Relaxed surfaces of Hf3Ta2SiGaIn (P21/m)

Miller indices refer to the conventional cell with roughly a = 7.9 Å, b = 5.5 Å, c = 7.9 Å, beta = 120.0°. A slab's termination, or an adsorbate's site, needn't be the most stable one. Unless it was free, the lattice is the bulk crystal's, which may come from another functional.

A (10-1) slab (4 Ga, 12 Hf, 4 In, 4 Si and 8 Ta atoms), relaxed in r2SCAN with the first 12 atoms held:
32
Lattice="5.4386 0 0 0 7.9148 0 0 0 27.1684" pbc="T T F"
Ga 4.079 2.369 11.787
Si 1.36 5.534 11.794
Ta 0 7.869 12.072
Ta 2.72 7.869 12.072
Hf 1.36 3.012 12.684
Hf 4.079 4.973 12.66
In 1.36 0.802 14.495
Hf 4.079 2.175 14.548
Hf 1.36 5.779 14.484
In 4.079 7.152 14.538
Hf 4.079 4.943 16.348
Hf 1.36 2.982 16.372
In 1.36 4.789 7.226
In 4.079 3.14 7.271
Hf 1.36 1.788 7.739
Hf 4.079 6.158 7.752
Hf 4.079 0.983 9.334
Hf 1.36 6.915 9.36
Ta 0.001 4.022 9.876
Ta 2.718 4.022 9.876
Ga 1.36 1.6 10.343
Si 4.079 6.368 10.314
Ta 0.005 0.099 17.037
Ta 2.714 0.099 17.037
Ga 1.36 5.573 17.143
Si 4.079 2.433 17.154
Ta 0.005 3.89 18.919
Ta 2.714 3.89 18.919
Ga 4.079 6.319 18.991
Si 1.36 1.61 19.239
Hf 4.079 1.16 19.498
Hf 1.36 6.839 19.514

A (001) slab (4 Ga, 12 Hf, 4 In, 4 Si and 8 Ta atoms), relaxed in r2SCAN:
32
Lattice="5.4386 0 0 0 8.0176 0 0 0 27.4474" pbc="T T F"
In 4.079 6.435 7.28
Ga 1.36 1.632 7.534
Ta 2.721 3.986 8.192
Ta 5.437 3.986 8.192
Hf 4.079 1.099 8.58
Hf 1.36 7.05 8.67
Hf 1.36 2.122 10.252
Si 4.079 3.094 10.33
Si 1.36 4.91 10.288
Hf 4.079 5.904 10.281
Hf 4.079 0.887 11.83
Hf 1.36 6.908 12.019
Ta 0.002 4.048 12.474
Ta 2.717 4.048 12.474
Ga 4.079 6.425 13.004
In 1.36 1.542 13.062
In 4.079 2.345 14.385
Ga 1.36 5.48 14.443
Ta 2.722 7.857 14.973
Ta 5.436 7.857 14.973
Hf 4.079 4.996 15.429
Hf 1.36 3 15.617
Si 1.36 0.793 17.117
Hf 4.079 1.765 17.195
Hf 1.36 6.001 17.166
Si 4.079 6.994 17.16
Hf 4.079 4.855 18.777
Hf 1.36 2.788 18.868
Ta 0.002 7.919 19.256
Ta 2.718 7.919 19.256
Ga 4.079 2.255 19.914
In 1.36 5.47 20.168

A (100) slab (4 Ga, 12 Hf, 4 In, 4 Si and 8 Ta atoms), relaxed in r2SCAN:
32
Lattice="5.4386 0 0 0 8.0373 0 0 0 27.3745" pbc="T T F"
In 4.079 1.633 7.26
Si 1.36 6.381 7.584
Ta 0.003 4.1 8.073
Ta 2.717 4.1 8.073
Hf 4.079 6.902 8.456
Hf 1.36 0.929 8.565
Ga 1.36 3.138 10.243
Hf 1.36 5.953 10.224
Hf 4.079 2.056 10.254
Ga 4.079 4.905 10.331
Hf 4.079 7.198 11.819
Hf 1.36 1.107 12.049
Ta 0.003 3.91 12.547
Ta 2.717 3.91 12.547
Si 4.079 1.596 12.916
In 1.36 6.442 13.017
In 4.079 5.716 14.358
Si 1.36 2.524 14.458
Ta 2.722 0.21 14.827
Ta 5.436 0.21 14.827
Hf 4.079 3.013 15.326
Hf 1.36 4.959 15.556
Ga 1.36 7.253 17.044
Ga 4.079 0.982 17.132
Hf 1.36 2.064 17.12
Hf 4.079 6.205 17.15
Hf 4.079 3.192 18.809
Hf 1.36 5.256 18.918
Ta 2.722 0.02 19.301
Ta 5.436 0.02 19.301
Si 4.079 5.777 19.791
In 1.36 2.488 20.115

A (010) slab (4 Ga, 12 Hf, 4 In, 4 Si and 8 Ta atoms), relaxed in r2SCAN:
32
Lattice="7.9148 0 0 -3.9374 6.9842 0 0 0 25.8763" pbc="T T F"
Ta 4.012 2.585 7.7
In 0.748 6.923 8.556
Ga 1.559 2.713 8.713
Hf -1.054 1.888 8.988
Si -2.386 4.259 8.953
Hf -2.229 6.959 9.049
Hf 3.012 5.101 9.056
Ta -0.027 4.543 10.089
Ta 3.99 2.41 10.238
Hf 6.106 0.048 11.494
Hf 0.944 1.847 11.527
In 3.174 0.014 11.605
Si 6.349 2.754 11.555
Ga 2.35 4.252 11.662
Hf 4.948 5.13 11.658
Ta -0.077 4.54 12.899
Ta 4.054 2.444 12.977
Hf -0.97 1.855 14.218
Ga 1.627 2.732 14.214
Si -2.372 4.23 14.321
Hf 3.034 5.137 14.349
In 0.803 6.97 14.272
Hf -2.129 6.936 14.383
Ta -0.012 4.574 15.638
Ta 4.005 2.441 15.788
Hf 6.206 0.025 16.827
Hf 0.966 1.883 16.82
Si 6.363 2.725 16.924
Hf 5.031 5.096 16.889
Ga 2.419 4.271 17.163
In 3.229 0.061 17.321
Ta -0.034 4.4 18.176
